Relaxed surfaces of FeIrO4 (Cmmm)

Miller indices refer to the conventional cell with roughly a = 6.3 Å, b = 6.4 Å, c = 3.1 Å. A slab's termination, or an adsorbate's site, needn't be the most stable one. Unless it was free, the lattice is the bulk crystal's, which may come from another functional.

A (010) slab (3 Fe, 3 Ir and 12 O atoms, net moment 10.7 μB), relaxed in RPBE:
18
Lattice="3.0935 0 0 0 6.4192 0 0 0 23.463" pbc="T T F"
O 0 0 7.125
Ir 1.547 0 8.331
O 1.547 1.981 8.289
O 1.547 4.438 8.289
Fe 0 3.21 8.517
O 0 0 9.604
O 0 3.21 10.476
Fe 0 0 11.731
O 1.547 1.254 11.731
Ir 1.547 3.21 11.731
O 1.547 5.165 11.731
O 0 3.21 12.987
O 0 0 13.859
Fe 0 3.21 14.946
Ir 1.547 0 15.132
O 1.547 1.981 15.174
O 1.547 4.438 15.174
O 0 0 16.338

A (010) slab with O added as an adsorbate (6 Fe, 6 Ir and 25 O atoms, net moment 20.9 μB), relaxed in RPBE with the first 22 atoms held:
37
Lattice="6.187 0 0 0 6.4192 0 0 0 23.463" pbc="T T F"
O 0 0 5.875
O 3.093 0 5.875
O 1.547 1.981 7.039
O 4.64 1.981 7.039
O 1.547 4.438 7.039
O 4.64 4.438 7.039
Ir 1.547 0 7.081
Ir 4.64 0 7.081
Fe 0 3.21 7.267
Fe 3.093 3.21 7.267
O 0 0 8.354
O 3.093 0 8.354
O 0 3.21 9.226
O 3.093 3.21 9.226
Fe 0 0 10.481
Fe 3.093 0 10.481
O 1.547 1.254 10.481
O 4.64 1.254 10.481
Ir 1.547 3.21 10.481
Ir 4.64 3.21 10.481
O 1.547 5.165 10.481
O 4.64 5.165 10.481
O 3.093 3.209 11.701
O 0 3.21 11.753
O 0 0 12.579
O 3.093 0 12.556
Fe 3.093 3.21 13.654
Ir 1.559 0.001 13.838
Ir 4.628 0.001 13.838
O 1.599 1.966 13.802
O 4.588 1.966 13.802
O 1.599 4.454 13.802
O 4.588 4.454 13.802
Fe 0 3.21 13.937
O 0 0.001 15.016
O 3.093 0 15.057
O 0 3.21 15.569

A (010) slab with O2H added as an adsorbate (6 Fe, 1 H, 6 Ir and 26 O atoms, net moment 21.5 μB), relaxed in RPBE with the first 22 atoms held:
39
Lattice="6.187 0 0 0 6.4192 0 0 0 23.463" pbc="T T F"
O 0 0 5.875
O 3.093 0 5.875
O 1.547 1.981 7.039
O 4.64 1.981 7.039
O 1.547 4.438 7.039
O 4.64 4.438 7.039
Ir 1.547 0 7.081
Ir 4.64 0 7.081
Fe 0 3.21 7.267
Fe 3.093 3.21 7.267
O 0 0 8.354
O 3.093 0 8.354
O 0 3.21 9.226
O 3.093 3.21 9.226
Fe 0 0 10.481
Fe 3.093 0 10.481
O 1.547 1.254 10.481
O 4.64 1.254 10.481
Ir 1.547 3.21 10.481
Ir 4.64 3.21 10.481
O 1.547 5.165 10.481
O 4.64 5.165 10.481
O 0 3.205 11.731
O 3.093 3.211 11.758
O 0 0.017 12.553
O 3.094 0.013 12.582
Fe 0 3.216 13.662
Ir 1.513 0.012 13.817
Ir 4.676 0.012 13.817
Fe 3.093 3.235 13.765
O 1.537 1.981 13.917
O 4.651 1.98 13.914
O 1.524 4.464 13.873
O 4.662 4.463 13.873
O 0 0.003 15.044
O 3.094 6.358 15.155
H 3.09 0.68 15.797
O 3.102 3.403 15.938
O 3.055 2.391 16.686
